Relaxed structures from a DFT study of interstitial Cu at the Lomer edge dislocation in Ge (Fd-3m)

They can include metastable forms and reference structures, such as a clean host or a free molecule. Learned potentials proposed many of the starting structures, and made any amorphous part.

The defect in the dipole's cell (CuGe560, charge +1), relaxed in r2SCAN:
561
Lattice="19.962 -20.1924 -2.0262 19.9653 20.1924 1.9898 0 0 16.0607" pbc="T T T"
Ge 20.066 -18.027 -0.022
Ge 22.167 -16.586 -0.023
Ge 18.206 -16.52 -0.028
Ge 20.488 -12.268 -0.022
Ge 24.494 -12.276 -0.029
Ge 16.585 -12.21 -0.017
Ge 12.656 -12.089 -0.013
Ge 26.561 -10.857 -0.034
Ge 10.643 -10.766 -0.011
Ge 14.659 -10.766 -0.015
Ge 18.557 -10.793 -0.018
Ge 22.496 -10.821 -0.025
Ge 8.648 -6.776 -0.009
Ge 12.639 -6.774 -0.012
Ge 16.511 -6.611 -0.015
Ge 20.382 -6.495 -0.021
Ge 24.41 -6.458 -0.026
Ge 28.544 -6.304 -0.021
Ge 32.675 -6.303 -0.017
Ge 10.642 -5.476 -0.011
Ge 6.786 -5.267 -0.009
Ge 14.502 -5.267 -0.013
Ge 18.345 -5.058 -0.018
Ge 22.32 -5.035 -0.023
Ge 26.379 -4.96 -0.029
Ge 34.835 -4.952 -0.03
Ge 30.614 -4.777 -0.038
Ge 9.4 -1.312 -0.011
Ge 11.89 -1.312 -0.011
Ge 5.644 -0.822 -0.005
Ge 15.645 -0.821 -0.017
Ge 1.618 -0.744 -0.004
Ge 19.673 -0.746 -0.019
Ge 23.708 -0.692 -0.024
Ge 37.513 -0.687 -0.04
Ge 27.807 -0.552 -0.029
Ge 33.392 -0.53 -0.04
Ge 36.108 2.265 1.949
Ge 19.723 -19.433 1.989
Ge 22.339 -15.154 1.986
Ge 18.367 -15.117 1.99
Ge 20.403 -13.69 1.987
Ge 24.427 -13.738 1.982
Ge 16.522 -13.577 1.993
Ge 10.643 -9.431 1.997
Ge 14.657 -9.427 1.994
Ge 18.551 -9.401 1.991
Ge 22.487 -9.373 1.983
Ge 26.548 -9.363 1.973
Ge 30.602 -9.34 1.979
Ge 8.631 -8.106 1.999
Ge 12.653 -8.104 1.995
Ge 16.58 -7.981 1.993
Ge 20.478 -7.921 1.988
Ge 24.486 -7.926 1.979
Ge 28.557 -7.855 1.964
Ge 10.645 -4.176 1.997
Ge 6.877 -3.907 1.999
Ge 14.414 -3.907 1.995
Ge 18.155 -3.643 1.989
Ge 22.122 -3.605 1.985
Ge 26.197 -3.509 1.979
Ge 35.029 -3.502 1.985
Ge 30.419 -3.291 2.009
Ge 8.875 -2.599 1.997
Ge 12.415 -2.6 1.996
Ge 5.204 -2.218 2.003
Ge 16.086 -2.217 1.991
Ge 20.027 -2.153 1.989
Ge 24.027 -2.109 1.986
Ge 37.2 -2.101 1.971
Ge 28.136 -1.968 1.99
Ge 33.144 -1.903 2.025
Ge 8.281 1.972 2
Ge 13.014 1.972 1.993
Ge 4.118 2.115 2.003
Ge 17.18 2.115 1.99
Ge 21.199 2.158 1.986
Ge 25.147 2.224 1.982
Ge 28.844 2.591 1.987
Ge 32.39 2.61 1.98
Ge 10.646 3.242 1.996
Ge 6.311 3.499 1.999
Ge 14.982 3.498 1.993
Ge 19.094 3.604 1.99
Ge 23.075 3.645 1.986
Ge 26.837 3.897 1.985
Ge 34.394 3.913 1.976
Ge 30.609 4.175 1.982
Ge 8.619 7.827 1.997
Ge 12.671 7.829 1.995
Ge 16.755 7.921 1.992
Ge 20.768 7.92 1.987
Ge 24.67 7.977 1.983
Ge 28.597 8.101 1.98
Ge 10.644 9.336 1.995
Ge 14.684 9.344 1.993
Ge 18.757 9.369 1.99
Ge 22.697 9.397 1.984
Ge 26.593 9.424 1.982
Ge 24.742 13.58 1.983
Ge 16.841 13.739 1.994
Ge 20.87 13.698 1.988
Ge 22.907 15.133 1.986
Ge 18.932 15.159 1.989
Ge 20.065 -18.028 4
Ge 22.166 -16.586 3.995
Ge 18.204 -16.521 4.007
Ge 20.488 -12.267 3.998
Ge 24.495 -12.275 3.991
Ge 16.584 -12.21 4.002
Ge 12.656 -12.089 4.004
Ge 26.562 -10.855 3.989
Ge 10.643 -10.766 4.005
Ge 14.659 -10.766 4.002
Ge 18.556 -10.792 4
Ge 22.496 -10.82 3.993
Ge 8.648 -6.777 4.007
Ge 12.637 -6.775 4.003
Ge 16.507 -6.612 4.001
Ge 20.372 -6.497 3.996
Ge 24.387 -6.468 3.991
Ge 28.449 -6.383 3.988
Ge 32.658 -6.323 3.986
Ge 10.641 -5.475 4.005
Ge 6.786 -5.267 4.007
Ge 14.499 -5.266 4.003
Ge 18.339 -5.057 3.998
Ge 22.307 -5.036 3.994
Ge 26.342 -4.964 3.99
Ge 34.833 -4.963 3.984
Ge 30.507 -4.905 3.987
Cu 31.703 -2.529 3.986
Ge 9.402 -1.313 4.005
Ge 11.891 -1.313 4.005
Ge 5.651 -0.822 4.01
Ge 15.645 -0.821 3.999
Ge 1.636 -0.744 4.012
Ge 19.67 -0.746 3.997
Ge 23.701 -0.692 3.994
Ge 37.552 -0.687 3.979
Ge 27.788 -0.542 3.991
Ge 33.566 -0.428 3.984
Ge 7.874 0.557 4.008
Ge 13.42 0.557 4.001
Ge 3.781 0.699 4.012
Ge 17.519 0.698 3.998
Ge 21.552 0.752 3.994
Ge 25.571 0.833 3.993
Ge 35.76 0.917 3.98
Ge 29.375 1.286 3.988
Ge 31.885 1.315 3.987
Ge 10.646 4.777 4.005
Ge 6.439 4.959 4.008
Ge 14.854 4.959 4.001
Ge 18.918 5.037 3.997
Ge 22.897 5.06 3.994
Ge 26.748 5.263 3.989
Ge 34.477 5.272 3.985
Ge 30.61 5.478 3.987
Ge 8.595 6.309 4.005
Ge 12.696 6.31 4.003
Ge 16.826 6.455 4
Ge 20.859 6.494 3.996
Ge 24.736 6.607 3.991
Ge 28.611 6.772 3.989
Ge 32.608 6.774 3.985
Ge 14.69 10.845 4.002
Ge 18.762 10.819 3.998
Ge 22.7 10.791 3.992
Ge 26.595 10.762 3.99
Ge 24.671 12.21 3.991
Ge 16.76 12.268 3.998
Ge 20.771 12.271 3.995
Ge 12.671 12.356 4.004
Ge 23.101 16.549 3.994
Ge 19.137 16.59 3.998
Ge 21.231 18.041 3.995
Ge 33.145 -1.903 5.942
Ge 19.7 -19.437 6.006
Ge 22.338 -15.154 6.004
Ge 18.368 -15.116 6.016
Ge 20.403 -13.689 6.008
Ge 24.426 -13.738 6
Ge 16.519 -13.579 6.011
Ge 10.643 -9.431 6.013
Ge 14.656 -9.427 6.01
Ge 18.551 -9.4 6.008
Ge 22.487 -9.373 6.003
Ge 26.548 -9.362 6.005
Ge 30.602 -9.34 5.994
Ge 8.631 -8.106 6.015
Ge 12.653 -8.104 6.011
Ge 16.58 -7.981 6.009
Ge 20.477 -7.921 6.005
Ge 24.485 -7.926 6.003
Ge 28.557 -7.855 6.012
Ge 10.644 -4.175 6.013
Ge 6.877 -3.907 6.014
Ge 14.414 -3.906 6.011
Ge 18.155 -3.642 6.005
Ge 22.122 -3.604 6.002
Ge 26.198 -3.508 6
Ge 35.029 -3.501 5.982
Ge 30.42 -3.293 5.962
Ge 8.875 -2.598 6.013
Ge 12.414 -2.6 6.013
Ge 5.204 -2.218 6.018
Ge 16.086 -2.217 6.008
Ge 20.027 -2.153 6.005
Ge 24.027 -2.109 6.002
Ge 37.2 -2.102 5.988
Ge 28.138 -1.968 5.991
Ge 8.281 1.972 6.016
Ge 13.013 1.972 6.01
Ge 4.118 2.115 6.021
Ge 17.18 2.114 6.006
Ge 21.199 2.158 6.003
Ge 25.147 2.225 6.003
Ge 36.106 2.264 6.014
Ge 28.844 2.591 5.988
Ge 32.39 2.61 5.994
Ge 10.646 3.242 6.013
Ge 6.311 3.498 6.016
Ge 14.982 3.498 6.01
Ge 19.095 3.604 6.006
Ge 23.075 3.645 6.003
Ge 26.837 3.897 5.993
Ge 34.394 3.914 5.994
Ge 30.609 4.175 5.992
Ge 8.617 7.825 6.014
Ge 12.671 7.827 6.011
Ge 16.756 7.92 6.008
Ge 20.768 7.92 6.004
Ge 24.67 7.977 5.999
Ge 28.597 8.101 5.997
Ge 10.642 9.331 6.013
Ge 14.685 9.342 6.01
Ge 18.757 9.369 6.007
Ge 22.698 9.397 6
Ge 26.593 9.424 5.998
Ge 24.742 13.58 5.999
Ge 16.841 13.728 6.009
Ge 20.87 13.696 6.004
Ge 22.907 15.134 6.002
Ge 18.931 15.158 6.005
Ge 20.055 -18.032 8.014
Ge 22.159 -16.589 8.01
Ge 18.179 -16.545 8.013
Ge 20.488 -12.267 8.016
Ge 24.494 -12.276 8.01
Ge 16.582 -12.211 8.018
Ge 12.654 -12.091 8.02
Ge 26.56 -10.857 8.012
Ge 10.642 -10.767 8.021
Ge 14.657 -10.766 8.018
Ge 18.555 -10.793 8.016
Ge 22.495 -10.821 8.012
Ge 8.648 -6.776 8.022
Ge 12.639 -6.774 8.019
Ge 16.511 -6.611 8.017
Ge 20.382 -6.494 8.011
Ge 24.411 -6.457 8.008
Ge 28.543 -6.304 7.997
Ge 32.675 -6.303 7.988
Ge 10.642 -5.475 8.021
Ge 6.786 -5.267 8.022
Ge 14.501 -5.266 8.019
Ge 18.345 -5.057 8.014
Ge 22.32 -5.035 8.011
Ge 26.379 -4.959 8.009
Ge 34.835 -4.951 7.997
Ge 30.614 -4.777 8.01
Ge 9.4 -1.312 8.021
Ge 11.89 -1.312 8.021
Ge 5.644 -0.822 8.027
Ge 15.645 -0.82 8.015
Ge 1.618 -0.744 8.029
Ge 19.673 -0.745 8.014
Ge 23.708 -0.692 8.012
Ge 37.513 -0.687 7.998
Ge 27.808 -0.552 8.011
Ge 33.392 -0.532 8.006
Ge 7.87 0.557 8.024
Ge 13.42 0.557 8.017
Ge 3.771 0.697 8.028
Ge 17.52 0.697 8.014
Ge 21.556 0.75 8.011
Ge 25.584 0.825 8.009
Ge 35.64 0.833 7.994
Ge 29.356 1.305 7.998
Ge 31.849 1.32 7.995
Ge 10.646 4.777 8.021
Ge 6.438 4.959 8.025
Ge 14.854 4.96 8.017
Ge 18.918 5.037 8.014
Ge 22.897 5.06 8.011
Ge 26.75 5.259 8.002
Ge 34.472 5.271 8.003
Ge 30.61 5.473 8.003
Ge 8.594 6.309 8.023
Ge 12.696 6.31 8.02
Ge 16.826 6.455 8.017
Ge 20.859 6.494 8.013
Ge 24.738 6.605 8.005
Ge 28.612 6.77 8.004
Ge 32.605 6.773 8.001
Ge 14.69 10.845 8.018
Ge 18.762 10.819 8.015
Ge 22.7 10.791 8.008
Ge 26.595 10.762 8.006
Ge 24.671 12.21 8.007
Ge 16.76 12.268 8.019
Ge 20.771 12.271 8.012
Ge 12.671 12.356 8.02
Ge 23.101 16.55 8.01
Ge 19.137 16.59 8.013
Ge 21.231 18.042 8.009
Ge 19.692 -19.442 10.02
Ge 22.335 -15.156 10.018
Ge 18.357 -15.13 10.021
Ge 20.395 -13.697 10.019
Ge 24.424 -13.74 10.016
Ge 16.516 -13.584 10.024
Ge 10.643 -9.43 10.028
Ge 14.657 -9.426 10.024
Ge 18.553 -9.399 10.022
Ge 22.494 -9.367 10.016
Ge 26.565 -9.341 10.011
Ge 30.608 -9.327 10.007
Ge 8.631 -8.106 10.03
Ge 12.653 -8.104 10.026
Ge 16.581 -7.981 10.024
Ge 20.481 -7.92 10.02
Ge 24.494 -7.92 10.016
Ge 28.58 -7.821 10.011
Ge 10.644 -4.175 10.028
Ge 6.873 -3.906 10.03
Ge 14.416 -3.905 10.026
Ge 18.163 -3.64 10.02
Ge 22.142 -3.6 10.017
Ge 26.254 -3.494 10.014
Ge 34.963 -3.49 10.005
Ge 30.603 -3.223 10.009
Ge 8.873 -2.599 10.028
Ge 12.415 -2.6 10.028
Ge 5.197 -2.219 10.033
Ge 16.091 -2.218 10.023
Ge 20.038 -2.153 10.02
Ge 24.056 -2.11 10.018
Ge 37.16 -2.107 10.003
Ge 28.223 -1.97 10.013
Ge 32.987 -1.972 10.004
Ge 8.278 1.972 10.032
Ge 13.013 1.972 10.025
Ge 4.112 2.114 10.036
Ge 17.18 2.115 10.021
Ge 21.199 2.158 10.019
Ge 25.149 2.221 10.017
Ge 36.07 2.226 10.006
Ge 28.835 2.594 10.009
Ge 32.384 2.595 10.01
Ge 10.644 3.242 10.029
Ge 6.307 3.498 10.032
Ge 14.982 3.498 10.025
Ge 19.095 3.603 10.022
Ge 23.077 3.643 10.018
Ge 26.833 3.9 10.011
Ge 34.385 3.904 10.007
Ge 30.608 4.168 10.008
Ge 8.619 7.827 10.031
Ge 12.671 7.829 10.027
Ge 16.755 7.922 10.024
Ge 20.768 7.92 10.019
Ge 24.67 7.976 10.013
Ge 28.597 8.099 10.012
Ge 10.644 9.335 10.031
Ge 14.684 9.345 10.027
Ge 18.757 9.37 10.023
Ge 22.698 9.397 10.016
Ge 26.593 9.423 10.014
Ge 24.742 13.58 10.014
Ge 16.841 13.739 10.023
Ge 20.87 13.698 10.02
Ge 22.907 15.133 10.017
Ge 18.932 15.159 10.021
Ge 20.055 -18.033 12.025
Ge 22.158 -16.591 12.023
Ge 18.179 -16.546 12.027
Ge 20.49 -12.266 12.023
Ge 24.5 -12.268 12.02
Ge 16.584 -12.211 12.03
Ge 12.655 -12.091 12.032
Ge 10.643 -10.767 12.035
Ge 14.658 -10.766 12.031
Ge 18.556 -10.793 12.028
Ge 22.498 -10.818 12.021
Ge 26.569 -10.844 12.019
Ge 8.647 -6.776 12.037
Ge 12.639 -6.774 12.033
Ge 16.513 -6.61 12.031
Ge 20.386 -6.492 12.026
Ge 24.418 -6.452 12.021
Ge 28.552 -6.302 12.018
Ge 32.662 -6.298 12.016
Ge 10.642 -5.475 12.035
Ge 6.785 -5.267 12.037
Ge 14.502 -5.266 12.033
Ge 18.347 -5.058 12.028
Ge 22.325 -5.034 12.024
Ge 26.39 -4.957 12.02
Ge 34.823 -4.953 12.014
Ge 30.606 -4.771 12.017
Ge 9.399 -1.312 12.036
Ge 11.89 -1.312 12.035
Ge 5.641 -0.822 12.041
Ge 15.647 -0.821 12.03
Ge 1.613 -0.745 12.043
Ge 19.677 -0.746 12.028
Ge 23.716 -0.693 12.024
Ge 37.502 -0.689 12.01
Ge 27.821 -0.553 12.021
Ge 33.397 -0.55 12.014
Ge 7.868 0.556 12.039
Ge 13.42 0.556 12.032
Ge 3.767 0.695 12.043
Ge 17.521 0.697 12.028
Ge 21.56 0.749 12.025
Ge 25.592 0.823 12.023
Ge 35.627 0.827 12.011
Ge 29.361 1.307 12.018
Ge 31.854 1.307 12.017
Ge 10.646 4.778 12.036
Ge 6.438 4.96 12.04
Ge 14.854 4.96 12.033
Ge 18.918 5.037 12.029
Ge 22.897 5.059 12.025
Ge 26.747 5.261 12.02
Ge 34.47 5.264 12.015
Ge 30.609 5.468 12.017
Ge 8.595 6.31 12.038
Ge 12.695 6.311 12.035
Ge 16.826 6.456 12.032
Ge 20.859 6.494 12.027
Ge 24.736 6.606 12.021
Ge 28.612 6.767 12.019
Ge 32.604 6.77 12.016
Ge 18.76 10.823 12.03
Ge 22.7 10.791 12.023
Ge 26.594 10.762 12.021
Ge 14.687 10.855 12.031
Ge 24.671 12.21 12.022
Ge 16.759 12.275 12.032
Ge 20.771 12.271 12.026
Ge 12.672 12.375 12.033
Ge 19.112 16.594 12.029
Ge 23.091 16.551 12.025
Ge 21.216 18.039 12.025
Ge 19.7 -19.438 14.034
Ge 22.338 -15.155 14.028
Ge 18.369 -15.116 14.025
Ge 20.403 -13.689 14.027
Ge 24.426 -13.739 14.024
Ge 16.519 -13.58 14.037
Ge 10.643 -9.431 14.042
Ge 14.658 -9.427 14.038
Ge 18.554 -9.399 14.036
Ge 22.493 -9.369 14.029
Ge 26.565 -9.341 14.028
Ge 30.608 -9.328 14.027
Ge 8.631 -8.106 14.044
Ge 12.654 -8.104 14.04
Ge 16.582 -7.981 14.038
Ge 20.481 -7.92 14.033
Ge 24.493 -7.921 14.027
Ge 28.579 -7.822 14.026
Ge 10.644 -4.175 14.043
Ge 6.873 -3.906 14.044
Ge 14.416 -3.905 14.041
Ge 18.163 -3.641 14.035
Ge 22.142 -3.6 14.031
Ge 26.254 -3.494 14.026
Ge 34.963 -3.49 14.023
Ge 30.604 -3.223 14.024
Ge 8.873 -2.599 14.043
Ge 12.415 -2.601 14.042
Ge 5.197 -2.219 14.048
Ge 16.091 -2.218 14.037
Ge 20.038 -2.154 14.035
Ge 24.056 -2.111 14.031
Ge 37.16 -2.107 14.017
Ge 28.223 -1.97 14.028
Ge 32.987 -1.972 14.025
Ge 8.278 1.972 14.046
Ge 13.013 1.972 14.039
Ge 4.112 2.114 14.05
Ge 17.18 2.115 14.035
Ge 21.199 2.158 14.032
Ge 25.149 2.221 14.029
Ge 36.069 2.226 14.017
Ge 28.835 2.594 14.027
Ge 32.383 2.595 14.023
Ge 10.645 3.241 14.043
Ge 6.308 3.497 14.046
Ge 14.982 3.498 14.04
Ge 19.095 3.603 14.036
Ge 23.076 3.643 14.032
Ge 26.833 3.9 14.028
Ge 34.385 3.904 14.024
Ge 30.608 4.168 14.027
Ge 8.622 7.832 14.044
Ge 12.672 7.833 14.041
Ge 16.754 7.925 14.039
Ge 20.767 7.921 14.033
Ge 24.67 7.976 14.03
Ge 28.598 8.099 14.026
Ge 10.646 9.343 14.043
Ge 14.683 9.351 14.04
Ge 18.757 9.371 14.037
Ge 22.698 9.397 14.031
Ge 26.594 9.422 14.028
Ge 24.74 13.581 14.029
Ge 16.836 13.742 14.039
Ge 20.867 13.699 14.034
Ge 22.904 15.134 14.032
Ge 18.927 15.159 14.035
Ge 13.42 0.557 16.046
Ge 17.52 0.697 16.043
Ge 21.556 0.75 16.039
Ge 25.583 0.825 16.037
Ge 35.641 0.834 16.029
Ge 29.355 1.305 16.038
Ge 31.848 1.32 16.039
Ge 10.647 4.778 16.049
Ge 14.854 4.96 16.046
Ge 18.918 5.037 16.042
Ge 22.897 5.06 16.039
Ge 26.751 5.259 16.037
Ge 34.473 5.27 16.028
Ge 30.61 5.472 16.032
Ge 8.596 6.311 16.05
Ge 12.696 6.311 16.048
Ge 16.826 6.456 16.045
Ge 20.859 6.494 16.041
Ge 24.738 6.605 16.038
Ge 28.612 6.769 16.034
Ge 32.606 6.773 16.03
Ge 18.76 10.823 16.044
Ge 22.699 10.792 16.038
Ge 26.595 10.763 16.035
Ge 14.687 10.855 16.05
Ge 24.671 12.21 16.036
Ge 16.759 12.274 16.045
Ge 20.771 12.271 16.04
Ge 19.112 16.593 16.043
Ge 23.091 16.551 16.04
Ge 21.216 18.039 16.04
Ge 7.87 0.556 16.053
Ge 3.771 0.696 16.057
Ge 6.44 4.96 16.052
Ge 12.671 12.376 16.051
